Relaxed structures: amorphous Ni50W32B18

A learned potential made each cell by melting and quenching, and DFT then relaxed it at 0 K.

A cell of the glass, with its volume free (18 B, 50 Ni and 32 W atoms), relaxed in r2SCAN:
100
Lattice="10.477 0 0 0 10.477 0 0 0 10.477" pbc="T T T"
W 9.495 2.977 0.016
W 5.483 1.28 0.113
Ni 7.703 9.864 0.14
Ni 5.495 8.858 0.34
Ni 2.722 1.119 0.459
Ni 6.941 3.296 0.6
W 0.369 0.637 0.846
W 1.518 3.375 0.835
Ni 4.871 4.519 0.846
B 0.918 8.893 0.823
W 3.11 8.046 0.961
Ni 9.891 5.518 1.163
Ni 7.189 5.569 1.263
W 8.21 1.272 1.724
Ni 9.425 9.278 1.678
B 6.268 10.142 1.703
B 9.032 7.187 1.847
Ni 4.112 10.385 1.754
Ni 3.944 2.671 1.944
Ni 7.198 8.049 1.959
W 2.411 5.568 2.092
B 10.253 2.312 2.257
Ni 8.679 3.713 2.31
W 5.06 6.515 2.288
Ni 0.627 7.498 2.279
Ni 5.862 1.454 2.785
W 1.737 9.73 2.783
Ni 0.374 4.098 2.944
B 4.132 4.434 3.01
W 1.892 1.846 3.131
Ni 5.157 8.853 3.08
W 6.388 4.012 3.161
Ni 8.298 5.969 3.297
Ni 9.97 0.506 3.476
W 7.526 10.034 3.538
Ni 2.831 7.536 3.626
Ni 9.124 8.206 3.688
Ni 3.854 0.142 4.027
Ni 8.051 2.11 4.124
W 0.415 6.118 4.233
Ni 6.671 7.459 4.323
W 4.293 2.563 4.545
W 2.314 4.26 4.603
Ni 0.725 8.47 4.804
Ni 8.9 4.383 4.91
W 4.78 5.626 4.859
B 2.551 9.362 4.895
W 0.05 2.572 5.012
B 5.932 9.306 4.971
B 7.102 5.541 5.108
Ni 6.046 0.844 5.154
Ni 1.208 0.319 5.362
W 4.241 8.159 5.623
W 6.588 3.405 5.842
W 8.922 6.971 5.778
Ni 7.816 9.154 5.774
Ni 2.406 6.439 5.856
Ni 3.596 0.282 6.314
W 8.527 1.016 6.359
Ni 2.162 2.334 6.437
Ni 4.086 3.978 6.549
Ni 0.411 5.194 6.523
B 0.657 7.264 6.535
W 6.281 7.063 6.797
Ni 2.075 8.829 6.852
B 0.275 1.249 6.966
B 6.397 1.438 6.959
Ni 5.717 9.71 7.041
Ni 8.121 5.109 7.119
W 10.032 9.277 7.107
B 1.803 0.332 7.412
W 9.916 3.286 7.576
Ni 4.048 6.127 7.562
Ni 5.018 2.418 7.951
Ni 2.309 4.278 7.986
Ni 5.989 4.834 8.067
Ni 1.794 6.837 8.2
W 7.731 8.693 8.334
W 7.482 2.929 8.425
W 9.794 6.778 8.452
Ni 6.923 0.542 8.582
Ni 3.602 0.694 8.634
B 7.466 6.437 8.594
W 4.053 8.32 8.582
B 4.197 4.584 8.823
W 9.48 0.71 8.927
W 1.367 2.032 8.923
B 5.335 10.011 9.111
W 1.742 9.594 9.349
Ni 0.516 4.79 9.404
B 5.53 3.551 9.629
Ni 8.385 4.996 9.608
Ni 3.569 3.035 9.848
Ni 9.899 8.886 9.813
W 5.571 6.563 9.914
Ni 2.997 5.653 10.05
B 7.703 1.537 10.128
B 3.869 9.943 10.214
Ni 0.945 7.006 10.434
Ni 8.189 7.297 10.392

A cell of the glass, with its volume free (18 B, 50 Ni and 32 W atoms), relaxed in r2SCAN:
100
Lattice="10.4721 0 0 0 10.4721 0 0 0 10.4721" pbc="T T T"
Ni 9.283 1.341 0.039
Ni 1.103 2.985 0.062
Ni 7.568 10.192 0.215
Ni 9.36 8.594 0.265
W 6.971 7.799 0.353
B 5.65 9.692 0.528
W 0.052 6.456 0.936
Ni 8.074 5.478 1.028
Ni 0.782 10.238 0.966
W 5.623 1.508 1.33
Ni 7.741 3.058 1.319
W 2.587 5.155 1.337
W 2.134 8.05 1.294
W 3.571 10.218 1.363
Ni 4.687 7.829 1.644
B 9.286 10.158 1.583
W 5.705 4.629 1.727
Ni 10.243 1.825 1.976
B 1.518 2.943 1.98
Ni 3.613 2.865 2.012
W 10.109 4.266 2.264
Ni 7.922 0.782 2.362
Ni 10.374 8.571 2.547
Ni 6.842 6.922 2.595
Ni 1.999 1.101 2.774
W 6.048 9.52 2.778
Ni 9.149 6.568 2.936
B 3.489 6.817 2.866
B 1.602 9.629 2.94
B 1.899 4.1 3.178
Ni 7.736 4.74 3.312
W 1.335 6.523 3.429
Ni 4.328 0.798 3.473
Ni 3.35 8.788 3.589
W 5.839 2.921 3.671
Ni 3.914 4.959 3.673
Ni 8.26 8.877 3.655
Ni 8.536 2.599 3.797
B 5.948 5.445 3.817
W 10.144 0.275 3.884
Ni 0.578 2.653 4.098
Ni 5.154 7.334 4.134
Ni 3.065 2.672 4.291
Ni 7.305 0.4 4.649
Ni 1.297 8.79 4.829
Ni 9.939 7.418 4.878
Ni 1.801 4.649 4.981
W 9.799 4.809 4.965
W 7.583 6.86 5.092
Ni 5.06 9.694 5.112
W 2.33 0.575 5.367
W 3.105 6.7 5.454
B 6.885 2.099 5.56
Ni 7.434 4.08 5.616
B 7.061 8.98 5.621
Ni 4.839 1.61 5.718
Ni 5.395 5.427 5.657
B 3.199 8.91 5.813
W 9.141 1.921 6.019
W 9.276 9.598 6.124
W 3.757 3.755 6.304
W 1.138 2.869 6.481
B 0.396 0.7 6.832
W 5.398 7.844 6.794
W 6.466 0.177 7.025
W 10.448 7.15 7.124
Ni 1.667 5.355 7.218
Ni 1.318 9.419 7.161
B 5.969 4.191 7.267
Ni 7.121 5.937 7.305
Ni 7.181 2.666 7.5
W 9.277 4.39 7.535
Ni 2.78 7.718 7.603
W 3.892 10.218 7.558
Ni 2.006 1.199 8.137
W 4.433 5.582 8.066
W 7.797 8.569 8.131
W 4.73 2.184 8.309
Ni 8.339 0.711 8.352
Ni 10.271 2.087 8.521
B 0.694 3.804 8.532
Ni 2.653 3.542 8.61
B 6.341 6.793 8.904
W 10.25 9.963 8.926
B 8.407 2.68 9.151
W 8.873 6.439 9.213
Ni 0.767 7.817 9.335
W 4.8 8.491 9.362
W 6.878 4.435 9.465
Ni 1.103 5.361 9.52
Ni 2.373 9.68 9.616
Ni 6.707 1.84 9.73
B 3.15 5.067 9.746
B 4.811 0.324 9.775
Ni 2.879 6.99 9.794
B 1.083 1.064 9.963
Ni 9.473 4.069 10.15
Ni 3.115 1.597 10.293
Ni 4.466 3.675 10.31
Ni 4.971 6.099 10.453

A cell of the glass, with its volume free (18 B, 50 Ni and 32 W atoms), relaxed in r2SCAN:
100
Lattice="10.4619 0 0 0 10.4619 0 0 0 10.4619" pbc="T T T"
Ni 0.131 8.547 0.071
W 5.021 6.514 0.222
Ni 3.434 3.88 0.253
W 2.406 10.322 0.292
B 5.253 3.093 0.449
Ni 1.152 4.765 0.635
Ni 9.203 5.02 0.83
Ni 1.676 2.389 1.044
B 8.897 7.222 1.067
W 10.303 0.464 1.171
Ni 8.658 2.415 1.248
B 7.847 0.432 1.385
B 10.296 3.519 1.543
Ni 4.146 1.772 1.588
Ni 2.952 6.075 1.641
W 6.72 8.015 1.645
Ni 0.248 6.769 1.849
Ni 3.951 8.489 1.827
Ni 6.928 5.205 1.886
Ni 5.9 10.443 1.855
B 2.671 4.091 2.048
Ni 4.737 4.221 2.142
W 1.509 8.881 2.217
Ni 9.249 8.891 2.206
B 1.826 0.799 2.449
W 6.512 2.481 2.388
Ni 0.177 2.235 2.96
Ni 8.685 3.916 3.128
Ni 3.653 0.092 3.192
W 5.142 6.582 3.15
B 5.301 9.019 3.182
Ni 8.47 0.876 3.278
Ni 2.525 2.505 3.325
W 0.934 4.809 3.309
W 8.481 6.457 3.436
Ni 2.762 7.296 3.71
Ni 0.174 10.386 3.697
Ni 6.19 4.52 4.021
W 3.457 4.775 4.218
W 0.281 7.667 4.314
Ni 6.759 8.092 4.292
W 6.206 0.235 4.441
W 4.72 2.373 4.438
W 8.738 9.222 4.746
Ni 2.149 9.463 4.659
Ni 7.332 2.54 4.805
W 9.763 2.864 5.091
Ni 1.489 1.381 5.153
W 4.391 8.727 5.201
Ni 10.162 5.437 5.283
B 3.849 6.623 5.385
Ni 8.029 4.782 5.46
Ni 1.938 6.243 5.676
Ni 3.722 0.589 5.786
W 1.658 3.657 5.95
Ni 8.464 0.804 5.97
W 5.934 6.476 6.005
Ni 8.321 7.119 6.194
B 1.821 8.147 6.253
W 0.364 9.946 6.308
W 5.907 3.881 6.431
Ni 6.757 9.188 6.456
Ni 3.713 5.056 6.807
Ni 0.159 7.197 6.945
B 2.795 9.418 6.923
W 6.136 1.344 6.956
Ni 3.8 2.665 7.102
Ni 8.302 3.005 7.107
Ni 10.442 1.924 7.225
B 1.682 5.466 7.453
Ni 10.075 4.73 7.574
W 3.698 7.466 7.73
W 8.869 9.117 7.746
Ni 4.75 9.919 7.666
W 2.133 0.866 7.786
W 7.526 5.147 8.113
B 5.227 5.712 8.158
Ni 8.211 1.003 8.372
Ni 1.305 8.749 8.381
W 6.435 7.673 8.511
B 6.685 9.98 8.509
B 6.959 2.883 8.561
W 1.768 3.584 8.726
B 3.167 9.432 8.815
Ni 5.178 3.801 8.934
Ni 10.377 0.225 9.076
Ni 1.166 6.359 9.143
W 9.262 6.963 9.105
Ni 3.341 5.535 9.151
W 3.787 1.701 9.523
W 9.75 2.801 9.518
B 10.311 4.943 9.55
B 1.229 1.604 9.765
W 6.393 1.256 10.104
W 5.028 9.257 10.109
B 8.627 0.89 10.301
Ni 2.751 7.795 10.262
Ni 8.004 9.376 10.252
Ni 7.113 3.845 10.375
Ni 7.426 6.29 10.419

A cell of the glass, with its volume free (18 B, 50 Ni and 32 W atoms), relaxed in r2SCAN:
100
Lattice="10.4625 0 0 0 10.4625 0 0 0 10.4625" pbc="T T T"
Ni 9.737 4.759 0.427
Ni 6.166 6.834 0.362
Ni 2.687 9.443 0.423
W 1.95 1.565 0.454
Ni 9.525 7.002 0.738
B 6.37 0.411 0.775
Ni 5.235 9.216 0.764
Ni 3.612 7.193 0.899
W 7.959 8.825 1.148
Ni 10.062 0.359 1.311
B 8.05 0.835 1.306
W 1.779 5.616 1.309
Ni 8.178 3.267 1.41
Ni 3.176 3.451 1.441
Ni 5.764 4.134 1.624
W 4.143 0.704 1.941
W 0.423 3.142 2.018
W 0.834 8.055 2.009
B 6.052 8.059 2.048
W 7.716 5.693 2.09
Ni 6.442 2.011 2.329
Ni 1.737 10.334 2.428
Ni 5.199 6.363 2.479
B 4.624 2.704 2.617
Ni 10.233 5.805 2.758
B 9.021 7.447 2.87
W 3.891 8.62 2.966
W 6.491 10.174 3.026
Ni 8.734 1.638 3.092
B 2.04 4.255 3.139
B 0.269 1.16 3.267
Ni 8.952 3.928 3.424
W 9.125 9.653 3.429
W 2.457 2.06 3.594
W 4.248 4.534 3.685
Ni 6.949 7.759 3.788
B 1.827 8.695 3.774
W 2.243 6.382 3.871
B 3.932 0.05 4.132
Ni 6.81 3.772 4.345
B 6.205 5.811 4.278
Ni 0.463 4.437 4.564
W 0.047 7.627 4.733
Ni 0.948 10.295 4.668
W 5.033 1.947 4.757
W 8.422 5.926 4.776
Ni 4.544 6.959 4.796
B 9.677 1.048 4.895
Ni 5.438 9.41 5.123
B 7.527 9.144 5.168
W 7.494 1.044 5.313
Ni 0.812 2.083 5.513
W 2.623 3.981 5.563
W 2.846 8.814 5.65
Ni 3.08 0.852 5.818
W 9.005 3.215 5.823
Ni 9.375 9.7 5.92
B 6.619 2.967 6.324
W 5.178 4.742 6.258
W 6.423 7.354 6.381
W 1.833 6.438 6.641
B 0.648 8.479 6.649
Ni 10.154 5.405 6.654
Ni 1.235 0.061 6.989
W 8.836 7.424 7.098
Ni 7.22 9.771 7.131
Ni 5.778 1.209 7.214
Ni 3.93 2.549 7.164
Ni 4.049 6.937 7.244
Ni 4.623 9.5 7.313
Ni 9.664 1.259 7.359
W 7.613 4.82 7.379
W 1.439 2.514 7.844
Ni 7.752 2.373 8.033
Ni 3.208 4.563 8.014
Ni 9.981 9.257 8.127
B 1.104 4.954 8.208
W 2.108 8.684 8.402
Ni 5.579 3.478 8.52
Ni 9.761 4.029 8.49
Ni 5.787 5.971 8.588
W 3.275 0.653 8.789
Ni 0.169 6.716 8.915
Ni 6.965 8.293 8.99
Ni 0.632 0.518 9.243
W 4.514 8.138 9.249
B 3.276 2.929 9.314
Ni 2.527 6.289 9.3
Ni 8.202 6.303 9.334
Ni 5.79 10.461 9.293
W 8.349 0.022 9.478
B 8.999 8.14 9.528
Ni 1.556 4.005 9.947
W 9.632 2.316 10.107
Ni 7.159 4.418 10.05
Ni 7.029 2.014 10.268
W 4.405 4.921 10.292
Ni 0.19 8.957 10.318
Ni 4.718 2.145 10.434
B 1.714 7.62 10.454

A cell of the glass, with its volume free (18 B, 50 Ni and 32 W atoms), relaxed in r2SCAN:
100
Lattice="10.4725 0 0 0 10.4725 0 0 0 10.4725" pbc="T T T"
B 2.108 3.371 0.023
W 7.569 7.77 0.033
Ni 7.027 2.483 0.07
Ni 5.277 0.74 0.336
Ni 0.127 3.863 0.344
W 7.544 10.385 0.453
B 3.856 9.542 0.571
Ni 3.868 2.586 0.722
Ni 1.205 7.462 0.725
Ni 9.547 6.123 0.77
W 9.564 1.632 1.185
W 5.077 6.497 1.27
W 1.251 10.094 1.445
Ni 1.637 2.252 1.646
Ni 8.492 3.96 1.649
B 2.753 6.482 1.577
W 5.933 3.804 1.85
Ni 3.485 4.569 1.92
Ni 9.742 8.344 1.88
Ni 1.11 5.34 2.038
B 7.911 8.759 2.04
W 5.758 9.072 2.064
W 3.709 0.503 2.235
Ni 6.485 1.389 2.303
Ni 3.217 8.352 2.257
W 7.516 6.514 2.377
B 10.349 3.344 2.459
Ni 8.623 0.007 2.837
Ni 4.046 2.668 3.095
Ni 0.25 1.191 3.493
Ni 5.54 5.419 3.516
W 1.074 7.529 3.483
B 2.246 1.464 3.64
B 7.456 4.394 3.572
Ni 3.24 6.25 3.584
W 8.434 2.382 3.716
W 1.767 3.67 3.724
Ni 9.65 4.835 3.66
B 4.162 9.375 3.768
Ni 2.164 9.889 3.941
Ni 7.494 8.684 3.973
Ni 9.256 7.113 4.118
W 6.015 0.106 4.312
Ni 5.177 7.768 4.338
Ni 6.002 2.986 4.41
B 7.769 5.775 4.549
B 3.063 7.997 4.62
W 10.044 9.403 4.624
W 3.853 4.353 5.069
Ni 3.849 1.671 5.169
Ni 0.03 3.23 5.246
Ni 9.404 1.187 5.64
Ni 6 5.285 5.716
W 1.557 5.735 5.666
Ni 3.878 9.658 5.726
W 1.376 0.91 5.827
Ni 7.403 7.273 5.785
W 8.157 4.018 5.911
Ni 7.094 1.623 6.029
Ni 7.992 9.754 6.143
Ni 3.882 7.112 6.348
W 1.567 8.628 6.306
B 5.265 0.623 6.385
W 9.809 6.919 6.569
W 2.188 3.132 6.713
B 10.417 4.546 6.717
B 5.892 6.664 7.005
W 5.258 2.913 7.115
W 5.823 8.896 7.066
B 8.406 1.03 7.343
Ni 3.566 0.945 7.44
Ni 10.187 2.572 7.587
W 3.741 4.994 7.749
W 10.21 10.069 7.659
Ni 6.502 4.901 7.945
B 1.963 10.44 7.971
Ni 7.684 6.953 8.127
Ni 3.514 8.929 8.094
Ni 7.718 2.892 8.16
W 1.94 6.823 8.304
W 6.278 0.727 8.4
Ni 7.956 9.331 8.549
W 9.371 4.961 8.617
Ni 1.299 4.172 8.743
Ni 3.214 2.809 8.947
W 5.151 6.8 9.044
W 10.012 7.568 9.124
Ni 8.854 1.184 9.232
Ni 1.479 9.179 9.429
B 5.009 2.193 9.462
W 0.908 1.432 9.595
Ni 5.454 9.131 9.745
Ni 3.164 0.437 9.781
Ni 5.099 4.209 9.852
B 8.844 3.168 9.981
B 0.663 5.751 9.985
W 7.318 5.179 10.265
Ni 2.764 5.358 10.262
Ni 9.816 9.768 10.314
Ni 3.345 7.821 10.354

A cell of the glass, with its volume free (18 B, 50 Ni and 32 W atoms), relaxed in r2SCAN:
100
Lattice="10.4589 0 0 0 10.4589 0 0 0 10.4589" pbc="T T T"
B 6.383 3.42 0.011
W 9.792 8.488 0.016
W 8.107 0.025 0.445
Ni 3.414 6.951 0.379
B 5.756 10.019 0.604
Ni 6.138 1.596 0.695
W 4 3.086 0.792
W 1.98 5.075 0.982
Ni 2.192 1.366 1.108
Ni 6.919 4.989 1.168
Ni 10.309 6.281 1.221
W 8.328 2.714 1.384
B 5.302 7.336 1.393
Ni 3.977 9.053 1.445
Ni 0.335 10.187 1.552
W 7.952 7.144 1.815
W 0.549 3.112 1.996
Ni 4.54 5.393 1.984
W 1.727 7.9 2.056
B 2.321 10.13 2.084
B 10.021 8.192 2.162
Ni 6.293 9.045 2.227
W 4.504 0.863 2.528
Ni 9.044 4.842 2.596
Ni 7.2 0.846 2.736
W 5.909 3.28 2.817
Ni 8.711 9.466 2.846
B 2.74 5.898 2.924
Ni 3.091 3.356 3.017
B 5.973 7.194 3.117
Ni 9.772 1.203 3.173
Ni 4.054 7.422 3.309
Ni 1.887 1.307 3.613
Ni 6.868 5.512 3.561
Ni 3.149 9.553 3.821
W 0.625 9.585 3.936
Ni 8.499 3.007 3.955
W 1.049 4.785 3.954
W 9.848 7.04 3.994
Ni 7.518 7.931 4.189
B 0.336 2.609 4.291
Ni 1.884 7.118 4.404
B 8.621 0.152 4.509
W 4.137 5.034 4.563
W 5.618 9.707 4.648
Ni 6.923 1.531 4.884
W 4.515 2.028 4.876
Ni 8.765 5.103 5.022
Ni 5.59 7.016 5.145
Ni 6.422 3.86 5.285
Ni 9.252 8.856 5.7
Ni 2.402 0.267 5.835
W 2.23 2.954 5.814
W 10.416 0.995 5.86
W 3.481 8.113 5.884
Ni 10.359 3.721 5.967
B 7.326 8.671 5.987
Ni 1.14 8.67 6.104
B 5.666 5.345 6.276
Ni 2.555 5.673 6.268
B 5.425 0.473 6.498
Ni 8.286 2.9 6.5
W 0.109 6.377 6.484
W 7.823 0.375 6.733
W 7.571 6.479 6.669
Ni 4.317 4.009 6.972
Ni 6.125 2.298 7.065
W 5.552 8.757 7.241
Ni 3.914 1.529 7.308
B 1.307 9.87 7.63
Ni 4.703 6.44 7.664
Ni 9.131 4.732 7.868
Ni 10.114 2.498 8.038
W 1.275 4.495 7.971
Ni 3.343 9.861 7.966
Ni 1.65 1.293 8.076
Ni 0.149 8.328 8.147
W 8.125 8.648 8.196
B 3.006 3.054 8.251
W 6.473 4.626 8.348
W 2.483 7.307 8.346
Ni 9.884 0.098 8.351
B 6.418 7.08 8.631
W 6.081 0.274 8.825
W 7.871 2.21 9.016
Ni 4.986 2.662 9.13
Ni 3.593 4.812 9.294
Ni 0.241 6.216 9.256
B 3.006 1.672 9.456
W 8.282 6.319 9.635
Ni 4.548 8.559 9.559
Ni 1.694 3.066 9.923
W 1.938 9.477 10.026
B 7.913 4.189 10.07
Ni 5.492 6.198 10.144
Ni 9.937 4.134 10.228
Ni 4.092 0.439 10.366
W 10.25 1.447 10.383
B 1.417 7.285 10.372
Ni 6.788 8.348 10.356
